Relaxed structures from a DFT study of these cases:
- dimethylbis(methylcyclopentadienyl)hafnium adsorbed on a full inhibitor layer of (dimethylamino)trimethylsilane (bound by SiMe3(NMe2) + H* → SiC3H9* + C2H7N; 2.8 per nm²) on amorphous SiO2 with 4.1 OH per nm²
- the reaction O-H* + Hf(MeCp)2Me2 → O-Hf(MeCp)2Me* + CH4 (Hf(MeCp)2Me2 = dimethylbis(methylcyclopentadienyl)hafnium) at a full inhibitor layer of (dimethylamino)trimethylsilane (bound by SiMe3(NMe2) + H* → SiC3H9* + C2H7N; 2.8 per nm²) on amorphous SiO2 with 4.1 OH per nm²
- the reaction O-[C3H9Si]* + Hf(MeCp)2Me2 → O-Hf(MeCp)2Me* + [C3H9Si]Me (Hf(MeCp)2Me2 = dimethylbis(methylcyclopentadienyl)hafnium) at a full inhibitor layer of (dimethylamino)trimethylsilane (bound by SiMe3(NMe2) + H* → SiC3H9* + C2H7N; 2.8 per nm²) on amorphous SiO2 with 4.1 OH per nm²
- dimethylbis(methylcyclopentadienyl)hafnium adsorbed on a full inhibitor layer of (dimethylamino)trimethylsilane (bound by SiMe3(NMe2) + H* → SiC3H9* + C2H7N; 2.8 per nm²), less one molecule per cell, on amorphous SiO2 with 4.1 OH per nm²
- the reaction O-H* + Hf(MeCp)2Me2 → O-Hf(MeCp)2Me* + CH4 (Hf(MeCp)2Me2 = dimethylbis(methylcyclopentadienyl)hafnium) at a full inhibitor layer of (dimethylamino)trimethylsilane (bound by SiMe3(NMe2) + H* → SiC3H9* + C2H7N; 2.8 per nm²), less one molecule per cell, on amorphous SiO2 with 4.1 OH per nm²
- the reaction O-[C3H9Si]* + Hf(MeCp)2Me2 → O-Hf(MeCp)2Me* + [C3H9Si]Me (Hf(MeCp)2Me2 = dimethylbis(methylcyclopentadienyl)hafnium) at a full inhibitor layer of (dimethylamino)trimethylsilane (bound by SiMe3(NMe2) + H* → SiC3H9* + C2H7N; 2.8 per nm²), less one molecule per cell, on amorphous SiO2 with 4.1 OH per nm²

They can include metastable forms and reference structures, such as a clean host or a free molecule. Learned potentials proposed many of the starting structures, and made any amorphous part.

A slab (C25H60HfO60Si33), relaxed in r2SCAN+rVV10 with the first 34 atoms held:
179
Lattice="12.0481 0 0 -0.1842 12.0409 0 0 0 32.5" pbc="T T F"
H 6.495 8.504 6
H 1.397 2.37 6.221
H 5.891 4.253 6.189
H 11.44 11.547 6.236
O 0.269 11.591 6.618
O 0.771 2.226 6.933
O 8.161 3.645 7.092
H 10.633 4.226 7.212
Si 6.606 3.958 7.436
Si 6.571 8.685 7.449
Si 0.771 0.764 7.654
O 7.192 10.182 7.744
H 2.94 4.14 7.884
Si 9.444 3.98 8.027
O 5.941 2.668 8.148
O 7.549 7.546 8.092
O 5.076 8.57 8.086
O 2.237 0.405 8.21
O 6.488 5.182 8.481
O 9.145 0.083 8.704
O 11.695 0.874 8.784
O 9.067 5.368 8.81
O 3.884 10.753 8.875
O 9.703 2.679 8.951
Si 7.654 6.183 8.968
Si 7.948 10.878 9.001
Si 3.326 0.06 9.347
Si 10.2 1.178 9.301
Si 4.285 9.267 9.312
O 8.806 9.659 9.647
O 2.968 8.441 9.835
O 6.863 11.426 10.101
O 5.329 9.28 10.562
O 2.308 11.819 10.685
Si 3.013 4.315 9.319
O 3.026 5.907 9.474
Si 5.346 2.514 9.646
O 4.467 1.161 9.658
O 4.364 3.738 9.993
O 1.768 3.629 10.092
O 7.398 6.408 10.577
Si 2.842 7.032 10.589
O 6.557 2.616 10.713
O 10.367 1.127 10.906
Si 9.198 9.497 11.219
O 1.393 6.792 11.297
O 10.637 10.155 11.465
O 9.07 3.221 11.623
O 11.779 3.315 11.601
Si 1.35 3.364 11.634
O 4.12 7.049 11.604
O 9.053 7.981 11.742
Si 7.114 11.49 11.706
Si 10.469 2.42 11.894
Si 7.652 2.473 11.883
Si 4.981 8.408 11.926
Si 7.725 7.074 12.033
Si 1.983 0.348 12.099
O 7.929 0.885 12.065
O 2.033 1.976 12.137
O 8.16 10.35 12.105
O 0.255 12.023 12.343
O 6.424 7.963 12.509
O 1.86 4.614 12.574
O 5.872 11.229 12.706
Si 1.253 6.125 12.784
Si 11.335 10.807 12.77
O 3.999 9.272 12.881
O 0.255 9.593 13.228
O 2.707 11.646 13.211
O 7.154 2.961 13.329
O 8.04 6.116 13.315
O 10.585 1.964 13.425
H 4.539 2.59 13.352
O 11.915 5.898 13.591
O 1.906 7.334 13.681
O 10.254 11.429 13.834
H 5.664 5.385 13.937
Si 3.336 10.327 13.919
H 3.132 3.263 14.143
Si 1.062 8.635 14.24
C 4.044 2.694 14.318
Si 5.901 11.375 14.341
H 1.058 2.603 14.369
Si 10.148 0.864 14.526
H 4.002 5.635 14.457
O 6.147 0.893 14.64
H 3.766 1.703 14.674
Si 7.215 2.089 14.706
H 7.778 8.741 14.656
C 5.01 5.407 14.813
O 2.226 9.582 14.842
Si 8.452 6.516 14.875
O 4.491 10.829 14.909
O 8.642 1.344 14.97
O 8.451 8.133 14.985
H 11.863 3.578 15.14
Si 11.544 6.449 15.103
O 7.082 10.577 15.092
O 9.991 6.116 15.195
O -0.104 8.04 15.186
C 0.728 3.012 15.324
H 1.911 0.015 15.421
Si 5.012 3.694 15.544
H 5.339 6.214 15.463
H 1.485 3.707 15.681
O 6.593 3.119 15.784
O 11.023 0.928 15.864
O 7.646 5.775 16.069
H 2.842 7.799 16.206
C 1.703 0.324 16.444
O 0.285 5.84 16.376
Si 0.363 1.606 16.474
H 3.354 6.156 16.58
H 9.529 9.845 16.572
H 5.253 8.94 16.729
Si 7.155 10.463 16.785
H 2.633 0.713 16.865
H 6.737 8.006 16.942
H 3.079 3.585 17.03
C 2.835 7.027 16.974
H 1.239 11.474 17.012
C 4.154 3.477 17.185
C 6.226 8.923 17.228
H 9.356 11.485 17.214
H 6.778 0.814 17.321
C 8.95 10.473 17.252
H 5.156 11.816 17.331
H 9.672 7.553 17.369
H 4.332 2.458 17.542
Si 1.158 6.579 17.616
H -0.085 8.769 17.581
C 6.221 11.866 17.576
H 8.994 1.951 17.756
H 10.655 5.078 17.797
H 3.419 7.409 17.815
H 6.574 3.06 17.936
H 4.441 4.166 17.976
Hf 7.701 5.327 18.02
H 5.145 6.314 17.982
C 0.076 2.112 18.23
C 9.495 6.931 18.232
C 0.386 8.127 18.326
H 6.031 8.889 18.301
H 9.093 10.102 18.271
H 11.294 2.807 18.367
C 10.015 5.632 18.466
H 0.981 2.571 18.632
C 8.476 2.252 18.659
C 7.338 3.162 18.708
H 1.972 4.492 18.702
H 6.319 11.775 18.663
H 11.919 1.227 18.832
C 5.807 6.128 18.831
H 1.201 8.7 18.782
C 1.391 5.363 19.004
H 11.704 7.912 19.105
C 8.654 7.255 19.318
H 0.455 5.024 19.445
H 5.339 5.353 19.448
H 5.831 7.038 19.429
H 8.079 8.163 19.422
H 10.138 0.212 19.552
C 9.507 5.181 19.713
H 1.962 5.872 19.788
C 8.74 1.798 19.934
C 6.914 3.169 20.098
H 9.678 4.209 20.153
C 8.669 6.184 20.247
C 9.785 0.828 20.379
H 6.05 3.685 20.49
H 10.657 1.323 20.82
C 7.774 2.38 20.818
H 9.38 0.161 21.145
H 6.927 6.496 21.464
C 7.957 6.148 21.557
H 7.731 2.201 21.886
H 7.942 5.137 21.96
H 8.459 6.8 22.277

A slab (C12H44O60Si33), relaxed in r2SCAN+rVV10 with the first 34 atoms held:
149
Lattice="12.0481 0 0 -0.1842 12.0409 0 0 0 27.5" pbc="T T F"
H 6.495 8.504 6
H 1.397 2.37 6.221
H 5.891 4.253 6.189
H 11.44 11.547 6.235
O 0.269 11.591 6.618
O 0.771 2.226 6.933
O 8.161 3.645 7.092
H 10.633 4.226 7.212
Si 6.606 3.958 7.436
Si 6.571 8.685 7.449
Si 0.771 0.764 7.654
O 7.192 10.182 7.743
H 2.94 4.14 7.884
Si 9.444 3.98 8.027
O 5.941 2.668 8.148
O 7.549 7.546 8.092
O 5.076 8.57 8.086
O 2.237 0.405 8.21
O 6.488 5.182 8.481
O 9.145 0.083 8.704
O 11.695 0.874 8.784
O 9.067 5.368 8.81
O 3.884 10.753 8.875
O 9.703 2.679 8.951
Si 7.654 6.183 8.968
Si 7.948 10.878 9
Si 3.326 0.06 9.347
Si 10.2 1.178 9.301
Si 4.285 9.267 9.312
O 8.806 9.659 9.647
O 2.968 8.441 9.835
O 6.863 11.426 10.101
O 5.329 9.28 10.562
O 2.308 11.819 10.685
Si 3.011 4.301 9.328
O 3.03 5.897 9.458
O 4.47 1.161 9.661
Si 5.356 2.515 9.656
O 4.371 3.738 9.991
O 1.789 3.613 10.147
O 7.321 6.467 10.516
Si 2.859 7.021 10.574
O 6.55 2.633 10.75
O 10.345 1.092 10.909
Si 9.188 9.499 11.224
O 1.411 6.769 11.271
O 10.654 10.078 11.514
O 11.75 3.257 11.591
O 4.135 7.037 11.588
Si 1.323 3.318 11.673
O 9.031 7.981 11.731
Si 7.096 11.501 11.714
O 9.048 3.182 11.752
Si 10.451 2.356 11.921
Si 4.997 8.391 11.922
Si 7.596 2.467 11.97
Si 7.703 7.076 11.958
Si 1.996 0.301 12.124
O 7.926 0.888 12.07
O 8.152 10.364 12.099
O 2.006 1.935 12.206
O 0.29 11.898 12.362
O 6.429 7.936 12.52
O 1.744 4.573 12.644
Si 1.193 6.111 12.744
O 5.849 11.32 12.732
Si 11.369 10.699 12.822
O 4.033 9.254 12.888
O 8.064 5.914 12.999
O 2.721 11.598 13.237
O 7.025 2.894 13.423
O 11.745 6.05 13.38
O 0.217 9.462 13.368
O 10.666 1.9 13.457
O 1.917 7.227 13.691
Si 3.369 10.284 13.944
O 10.31 11.36 13.881
H 10.071 3.843 14.198
Si 1.125 8.52 14.326
Si 5.895 11.404 14.378
Si 10.157 0.792 14.54
Si 8.622 5.613 14.487
O 9.268 4.131 14.639
O 6.069 0.911 14.817
Si 7.233 2.037 14.806
H 4.056 3.145 14.794
O 8.618 1.191 14.859
Si 11.329 6.489 14.915
O 9.737 6.745 14.867
O 2.294 9.491 14.866
O 4.508 10.797 14.947
H 1.828 1.079 14.986
H 4.739 4.767 14.977
O 7.115 10.571 14.987
O 0.064 7.857 15.356
C 4.288 3.931 15.518
H 1.245 2.608 15.639
O 7.43 5.659 15.569
O 10.914 0.914 15.942
C 1.577 1.603 15.912
H 3.342 4.278 15.942
H 7.263 4.763 15.905
O 11.742 5.33 15.947
H 9.532 8.868 15.879
H 0.144 10.377 16.046
O 6.919 2.974 16.091
H 6.448 7.765 16.071
H 9.807 10.529 16.406
H 2.5 1.691 16.484
Si 7.426 10.002 16.525
C 9.23 9.625 16.602
Si 0.248 0.681 16.827
Si 5.444 3.329 16.846
C 6.337 8.53 16.841
H 5.288 8.838 16.873
C 0.421 10.903 16.958
H 4.579 1.007 17.116
H 1.479 10.716 17.148
H 10.125 3.149 17.323
H 7.74 0.234 17.526
H 9.188 4.617 17.573
Si 11.554 5.186 17.599
H 6.051 5.621 17.638
H 9.505 9.276 17.6
C 4.787 1.855 17.768
H 1.491 3.677 17.756
H 6.583 8.066 17.8
H -0.157 10.453 17.768
C 7.037 11.341 17.759
H 5.966 11.543 17.796
C 10.086 4.079 17.892
H 10.247 7.25 17.919
C 5.814 4.66 18.094
H 1.892 5.364 18.091
H -0.083 7.585 18.148
H 3.859 2.142 18.272
C 1.144 4.583 18.254
C 11.176 6.854 18.335
H 5.491 1.536 18.539
C 12.006 1.27 18.568
H 11.836 2.337 18.674
H 6.651 4.37 18.736
H 4.94 4.798 18.737
H 7.345 11.028 18.761
H 11.138 0.747 18.978
H 9.963 3.834 18.951
H 0.822 1 19.183
H 1.099 4.384 19.327
H 11.039 6.766 19.417

A slab (C26H64HfO60Si33), relaxed in r2SCAN+rVV10 with the first 34 atoms held:
184
Lattice="12.0481 0 0 -0.1842 12.0409 0 0 0 32.5" pbc="T T F"
H 6.495 8.504 6
H 1.397 2.37 6.221
H 5.891 4.253 6.189
H 11.44 11.547 6.236
O 0.269 11.591 6.618
O 0.771 2.226 6.933
O 8.161 3.645 7.092
H 10.633 4.226 7.212
Si 6.606 3.958 7.436
Si 6.571 8.685 7.449
Si 0.771 0.764 7.654
O 7.192 10.182 7.744
H 2.94 4.14 7.884
Si 9.444 3.98 8.027
O 5.941 2.668 8.148
O 7.549 7.546 8.092
O 5.076 8.57 8.086
O 2.237 0.405 8.21
O 6.488 5.182 8.481
O 9.145 0.083 8.704
O 11.695 0.874 8.784
O 9.067 5.368 8.81
O 3.884 10.753 8.875
O 9.703 2.679 8.951
Si 7.654 6.183 8.968
Si 7.948 10.878 9.001
Si 3.326 0.06 9.347
Si 10.2 1.178 9.301
Si 4.285 9.267 9.312
O 8.806 9.659 9.647
O 2.968 8.441 9.835
O 6.863 11.426 10.101
O 5.329 9.28 10.562
O 2.308 11.819 10.685
Si 2.993 4.294 9.328
O 2.913 5.875 9.562
O 4.47 1.167 9.664
Si 5.365 2.52 9.682
O 4.369 3.751 9.978
O 1.762 3.531 10.061
O 7.292 6.467 10.507
Si 2.783 7.058 10.623
O 10.301 1.052 10.902
O 6.495 2.616 10.873
Si 9.172 9.467 11.22
O 1.321 6.926 11.337
O 11.673 3.24 11.484
O 10.642 10.037 11.477
Si 1.238 3.324 11.576
O 4.07 7.074 11.627
O 9.005 7.95 11.731
Si 7.099 11.475 11.717
O 9.027 3.138 11.808
Si 10.431 2.306 11.918
Si 4.972 8.408 11.928
Si 7.668 7.051 11.957
Si 1.961 0.346 12.088
O 7.94 0.844 12.098
Si 7.586 2.416 12.078
O 8.146 10.332 12.105
O 1.956 1.978 12.169
O 0.245 11.949 12.222
O 1.571 4.643 12.475
O 6.396 7.915 12.522
H 4.091 3.504 12.72
Si 11.444 10.678 12.713
Si 1.06 6.156 12.756
O 5.867 11.3 12.754
O 4.02 9.312 12.872
O 8.013 5.854 12.965
H 3.995 5.225 13.123
O 0.45 9.498 13.072
O 2.647 11.652 13.237
O 10.783 1.832 13.418
C 4.21 4.235 13.521
O 11.647 6.08 13.491
O 7.178 2.746 13.62
H 5.266 4.233 13.808
O 1.834 7.176 13.782
Si 3.335 10.345 13.916
O 10.478 11.26 13.898
H 10.225 4.041 14.076
Si 1.111 8.583 14.225
Si 5.948 11.264 14.401
H 1.151 2.685 14.461
Si 8.58 5.57 14.458
Si 10.449 0.719 14.558
O 9.44 4.193 14.609
O 9.566 6.823 14.834
O 2.291 9.491 14.828
H 3.792 1.439 14.851
H 0.768 4.354 14.895
O 4.454 10.902 14.913
O 6.441 0.669 14.993
O 8.937 1.089 15.003
Si 7.504 1.88 14.994
Si 11.169 6.721 14.954
O 6.958 10.158 14.978
C 1.42 3.516 15.115
Si 3.274 3.814 15.083
O 11.884 8.182 15.145
H 5.701 7.341 15.276
O 7.354 5.457 15.487
C 3.913 2.175 15.649
H 3.47 6.155 15.722
H 2.005 12.033 15.687
O 11.433 0.847 15.824
H 4.963 2.206 15.911
H 7.207 4.564 15.85
H 4.457 8.424 15.94
H 1.173 3.196 16.132
C 5.446 7.994 16.11
C 3.738 5.222 16.221
O 7.229 2.759 16.322
H 4.824 5.242 16.337
O 11.623 5.887 16.256
H 9.135 8.879 16.274
Si 6.708 9.31 16.398
H 3.352 1.819 16.509
H 1.862 10.629 16.74
C 1.715 11.705 16.683
H 11.086 9.928 16.82
H 9.947 3.167 16.866
H 2.245 7.411 16.87
H 5.381 7.359 16.997
C 8.337 8.641 16.976
Si 0.162 0.149 17.127
H 8.294 7.557 17.081
H 3.286 5.236 17.212
H 9.186 0.633 17.337
H 2.594 0.123 17.388
H 1.094 8.603 17.483
H 5.015 10.766 17.495
C 11.094 10.661 17.628
H 4.991 0.894 17.726
C 1.512 7.61 17.65
C 6.047 10.477 17.7
C 9.685 2.747 17.827
H 4.31 3.487 17.809
Si 0.165 6.323 17.76
H 6.651 11.386 17.769
H 8.126 5.501 17.922
H 8.599 9.062 17.949
H 10.063 10.845 17.926
H 1.645 4.349 18.042
C 9.271 1.413 18.076
H 6.384 5.507 18.183
H 1.056 2.104 18.342
Hf 7.3 2.843 18.373
H 10.594 8.06 18.425
C 5.176 1.576 18.54
C 7.328 5.083 18.54
H 11.608 10.205 18.481
C 0.414 1.26 18.599
C 4.816 2.939 18.583
C 0.814 4.795 18.587
H 2.057 7.635 18.599
H 0.042 4.036 18.694
H 6.07 9.982 18.676
H 9.915 6.483 18.772
C 10.84 7.06 18.782
H 11.583 1.634 19.115
C 9.626 3.439 19.05
H 9.855 4.479 19.208
H 0.989 0.647 19.303
C 9.006 1.265 19.458
H 1.174 5.048 19.589
H 7.479 5.445 19.563
H 8.083 11.283 19.567
C 5.873 1.275 19.733
C 5.287 3.473 19.803
H 11.17 7.151 19.822
H 6.251 0.304 20.007
C 9.186 2.539 20.05
H 5.176 4.496 20.129
C 8.614 12.014 20.177
H 9.589 11.583 20.423
C 5.93 2.448 20.531
H 8.255 0.104 21.113
H 9.058 2.772 21.097
C 6.438 2.564 21.931
H 6.894 3.538 22.116
H 7.173 1.793 22.166
H 5.613 2.451 22.64

A slab (C22H52HfO60Si32), relaxed in r2SCAN+rVV10 with the first 34 atoms held:
167
Lattice="12.0481 0 0 -0.1842 12.0409 0 0 0 32.5" pbc="T T F"
H 6.495 8.504 6
H 1.397 2.37 6.221
H 5.891 4.253 6.189
H 11.44 11.547 6.236
O 0.269 11.591 6.618
O 0.771 2.226 6.933
O 8.161 3.645 7.092
H 10.633 4.226 7.212
Si 6.606 3.958 7.436
Si 6.571 8.685 7.449
Si 0.771 0.764 7.654
O 7.192 10.182 7.744
H 2.94 4.14 7.884
Si 9.444 3.98 8.027
O 5.941 2.668 8.148
O 7.549 7.546 8.092
O 5.076 8.57 8.086
O 2.237 0.405 8.21
O 6.488 5.182 8.481
O 9.145 0.083 8.704
O 11.695 0.874 8.784
O 9.067 5.368 8.81
O 3.884 10.753 8.875
O 9.703 2.679 8.951
Si 7.654 6.183 8.968
Si 7.948 10.878 9.001
Si 3.326 0.06 9.347
Si 10.2 1.178 9.301
Si 4.285 9.267 9.312
O 8.806 9.659 9.647
O 2.968 8.441 9.835
O 6.863 11.426 10.101
O 5.329 9.28 10.562
O 2.308 11.819 10.685
Si 3.019 4.303 9.329
O 3.047 5.897 9.471
O 4.475 1.158 9.661
Si 5.368 2.51 9.669
O 4.375 3.732 9.993
O 1.787 3.625 10.141
O 7.308 6.473 10.508
Si 2.857 7.025 10.579
O 6.535 2.62 10.802
O 10.342 1.087 10.905
Si 9.172 9.49 11.223
O 1.402 6.777 11.263
O 10.632 10.086 11.487
O 11.737 3.259 11.575
O 4.12 7.053 11.609
Si 1.307 3.328 11.661
O 9.033 7.97 11.728
Si 7.093 11.496 11.721
O 9.048 3.165 11.778
Si 10.454 2.34 11.926
Si 5 8.397 11.931
Si 7.602 2.441 12.015
Si 7.707 7.057 11.952
Si 1.971 0.323 12.099
O 7.956 0.867 12.064
O 8.126 10.337 12.107
O 2 1.952 12.198
O 0.256 11.938 12.29
O 6.433 7.917 12.518
O 1.715 4.581 12.64
Si 1.159 6.113 12.728
Si 11.398 10.699 12.763
O 5.86 11.359 12.767
O 8.093 5.865 12.945
O 4.051 9.273 12.911
O 0.317 9.477 13.209
O 2.665 11.593 13.209
O 11.692 6.063 13.327
O 10.714 1.862 13.447
O 7.085 2.813 13.506
O 1.884 7.21 13.701
Si 3.332 10.307 13.931
O 10.393 11.304 13.901
H 10.153 3.862 14.193
Si 1.106 8.541 14.263
Si 5.879 11.386 14.418
Si 8.595 5.532 14.451
Si 10.278 0.748 14.553
O 9.325 4.088 14.623
O 8.733 1.081 14.894
Si 7.367 1.978 14.901
Si 11.28 6.523 14.859
O 9.68 6.683 14.873
O 2.259 9.5 14.86
O 4.42 10.909 14.933
O 6.201 0.85 14.956
H 5.811 7.45 15.002
O 6.943 10.363 15.054
H 1.966 0.405 15.208
O -0.057 7.951 15.223
O 7.323 5.541 15.424
H 7.116 4.658 15.778
H 4.496 8.348 15.79
O 11.121 0.913 15.909
O 11.846 5.47 15.939
C 5.515 7.975 15.908
H 11.316 10.033 16.038
O 7.185 2.91 16.195
H 8.97 8.494 16.181
C 1.863 0.665 16.261
H 2.033 1.741 16.346
H 2.725 6.227 16.301
Si 6.659 9.364 16.369
H 4.608 1.748 16.704
H 5.502 7.231 16.709
H 2.662 0.157 16.807
Si 0.192 0.209 16.924
H 2.072 7.723 16.968
C 8.323 8.834 16.989
C 11.737 10.422 16.962
H 4.337 4.389 17.106
C 2.174 6.651 17.145
H 9.876 2.643 17.163
H 0.602 9.864 17.182
Si 0.537 5.795 17.403
H 8.815 9.673 17.487
H 4.778 10.585 17.452
H 8.599 0.362 17.736
C 4.698 2.26 17.651
H 1.524 3.544 17.65
H 8.229 8.016 17.709
C 5.819 10.374 17.702
H 11.022 10.197 17.757
H 6.334 11.328 17.834
C 4.569 3.65 17.861
H 8.314 5.504 17.922
H 11.235 7.804 17.922
H 6.593 5.835 17.956
H 2.796 6.527 18.036
C 9.389 2.414 18.099
Hf 7.007 3.031 18.205
H 11.91 3.606 18.244
C 0.805 4.15 18.204
C 8.687 1.215 18.396
C 7.378 5.238 18.422
C 11.433 6.851 18.417
H 10.471 6.359 18.576
C 0.063 0.728 18.708
H 5.842 9.839 18.656
C 5.073 1.667 18.876
H 0.289 1.769 18.918
H 5.239 0.616 19.046
H 11.137 0.491 19.135
H 0.809 0.119 19.232
C 9.283 3.26 19.216
C 4.819 3.927 19.232
H 1.179 4.253 19.226
H 9.695 4.252 19.305
H 4.886 6.077 19.281
H 11.864 7.069 19.398
H 7.463 5.553 19.468
C 8.17 1.312 19.713
C 5.15 2.701 19.85
C 4.639 5.234 19.926
H 6.937 11.481 19.897
C 8.507 2.598 20.198
H 3.596 5.348 20.237
C 7.534 0.23 20.521
H 5.258 5.3 20.822
H 5.39 2.575 20.896
H 6.741 0.612 21.165
H 8.245 2.989 21.171
H 8.102 11.815 21.171

A slab (C23H56HfO60Si32), relaxed in r2SCAN+rVV10 with the first 34 atoms held:
172
Lattice="12.0481 0 0 -0.1842 12.0409 0 0 0 30" pbc="T T F"
H 6.495 8.504 6
H 1.397 2.37 6.221
H 5.891 4.253 6.189
H 11.44 11.547 6.236
O 0.269 11.591 6.618
O 0.771 2.226 6.933
O 8.161 3.645 7.092
H 10.633 4.226 7.212
Si 6.606 3.958 7.436
Si 6.571 8.685 7.449
Si 0.771 0.764 7.654
O 7.192 10.182 7.744
H 2.94 4.14 7.884
Si 9.444 3.98 8.027
O 5.941 2.668 8.148
O 7.549 7.546 8.092
O 5.076 8.57 8.086
O 2.237 0.405 8.21
O 6.488 5.182 8.481
O 9.145 0.083 8.704
O 11.695 0.874 8.784
O 9.067 5.368 8.81
O 3.884 10.753 8.875
O 9.703 2.679 8.951
Si 7.654 6.183 8.968
Si 7.948 10.878 9.001
Si 3.326 0.06 9.346
Si 10.2 1.178 9.301
Si 4.285 9.267 9.312
O 8.806 9.659 9.647
O 2.968 8.441 9.835
O 6.863 11.426 10.101
O 5.329 9.28 10.562
O 2.308 11.819 10.685
Si 3.016 4.301 9.327
O 3.045 5.897 9.449
O 4.471 1.161 9.661
Si 5.357 2.514 9.656
O 4.376 3.74 9.992
O 1.801 3.615 10.152
O 7.291 6.45 10.517
Si 2.864 7.018 10.565
O 6.544 2.637 10.755
O 10.337 1.1 10.907
Si 9.212 9.476 11.211
O 1.416 6.77 11.252
O 11.737 3.278 11.548
O 10.695 10.005 11.497
O 4.14 7.037 11.583
O 9.04 3.189 11.747
Si 1.305 3.324 11.669
O 9.007 7.959 11.705
Si 7.115 11.476 11.72
Si 10.45 2.377 11.912
Si 7.67 7.077 11.945
Si 4.972 8.405 11.919
Si 7.599 2.463 11.965
Si 1.996 0.293 12.131
O 7.902 0.881 12.068
O 8.203 10.367 12.09
O 1.965 1.928 12.209
O 0.312 11.826 12.37
O 6.41 7.964 12.53
O 1.711 4.581 12.646
Si 1.186 6.129 12.729
Si 11.377 10.637 12.821
O 5.918 11.219 12.785
O 3.99 9.255 12.878
O 7.983 5.955 13.054
O 11.723 6.144 13.317
O 2.743 11.621 13.257
O 10.696 1.882 13.419
O 7.059 2.876 13.436
O 0.179 9.394 13.422
O 1.946 7.222 13.678
O 10.29 11.316 13.829
Si 3.357 10.286 13.957
Si 1.139 8.482 14.356
Si 5.932 11.327 14.431
Si 10.204 0.761 14.477
Si 8.349 6.168 14.628
O 9.714 7.046 14.717
O 6.083 0.853 14.815
O 8.66 1.153 14.809
Si 7.255 1.957 14.776
H 4.209 3.544 14.794
Si 11.24 6.543 14.84
H 6.639 7.571 14.844
H 5.162 5.033 14.88
O 2.272 9.503 14.885
O 4.526 10.733 14.958
O 7.128 10.535 15.146
H 1.937 1.792 15.183
H 0.853 3.183 15.383
O 8.733 4.801 15.394
O 7.122 6.923 15.369
O 0.144 7.749 15.411
C 4.602 4.306 15.473
H 8.061 4.16 15.715
O 11.018 0.848 15.837
C 1.373 2.381 15.914
H 3.749 4.825 15.919
H 10.571 4.769 15.893
O 11.39 5.292 15.854
O 7.049 2.924 16.058
H 10 10.282 16.304
H 9.344 8.645 16.363
H 2.097 2.854 16.582
H 1.207 11.215 16.715
Si 5.662 3.565 16.808
C 9.284 9.634 16.814
Si 7.574 10.338 16.758
Si 0.171 1.328 16.865
H 4.465 1.398 17.047
H 6.276 8.241 17.182
H 8.552 0.599 17.316
H 1.254 5.855 17.339
H 6.804 0.459 17.542
H 6.829 5.641 17.5
H 5.315 9.69 17.518
C 0.777 11.819 17.519
C 6.313 9.25 17.593
C 7.569 11.975 17.649
C 4.763 2.212 17.711
H -0.041 8.121 17.758
H 11.083 3.269 17.92
H 9.604 9.552 17.857
C 6.302 4.828 18.001
H 0.04 11.204 18.041
H 10.193 6.023 18.07
H 2.826 7.931 18.053
H 1.765 0.012 18.224
C 11.394 2.271 18.239
H 3.859 2.639 18.155
C 1.945 5.882 18.169
H 5.361 1.8 18.526
H 5.455 5.26 18.542
H 10.507 1.735 18.586
C 2.768 6.974 18.553
H 8.924 7.142 18.558
H 6.973 4.373 18.734
H 6.559 9.17 18.655
H 7.716 11.783 18.716
C 11.817 8.188 18.819
C 9.786 6.573 18.921
H 0.002 2.395 19.103
H 1.693 3.869 19.078
C 2.185 4.828 19.079
C 10.806 7.487 19.517
H 1.304 9.651 19.512
H 9.422 5.853 19.654
C 3.507 6.604 19.702
C 0.477 8.998 19.745
C 3.13 5.276 20.029
H 5.532 7.23 19.967
H 11.317 4.412 20.195
Hf 1.035 6.674 20.344
H 4.347 8.492 20.286
C 4.544 7.424 20.395
H 3.493 4.716 20.878
C 10.899 7.869 20.88
C 11.905 4.881 20.99
C -0.105 8.808 21.02
H 0.528 4.11 21.384
H 4.59 7.19 21.459
H 10.28 7.486 21.678
H 11.205 5.147 21.789
H 0.213 9.273 21.939
C 1.911 7.093 22.364
H 2.471 8.032 22.436
H 2.583 6.292 22.69
H 1.098 7.157 23.096
